Relaxed surfaces of KBaGa (Cmcm)

Miller indices refer to the conventional cell with roughly a = 5.0 Å, b = 27.8 Å, c = 4.5 Å. A slab's termination, or an adsorbate's site, needn't be the most stable one. Unless it was free, the lattice is the bulk crystal's, which may come from another functional.

A (010) slab (2 Ba, 2 Ga and 2 K atoms), relaxed in r2SCAN with the first 3 atoms held:
6
Lattice="4.7894 0 0 0 4.4234 0 0 0 26.653" pbc="T T F"
K 2.395 3.318 11.387
Ba 0 1.106 14.882
Ga 2.395 3.318 16.216
K 0 1.106 7.903
Ga 2.395 1.106 17.458
Ba 0 3.318 18.731

A (010) slab (2 Ba, 2 Ga and 2 K atoms), relaxed in r2SCAN:
6
Lattice="4.7894 0 0 0 4.4234 0 0 0 26.6619" pbc="T T F"
K 0 3.318 7.923
Ba 2.395 1.106 11.396
Ga 0 3.318 12.743
Ga 0 1.106 13.919
Ba 2.395 3.318 15.266
K 0 1.106 18.739
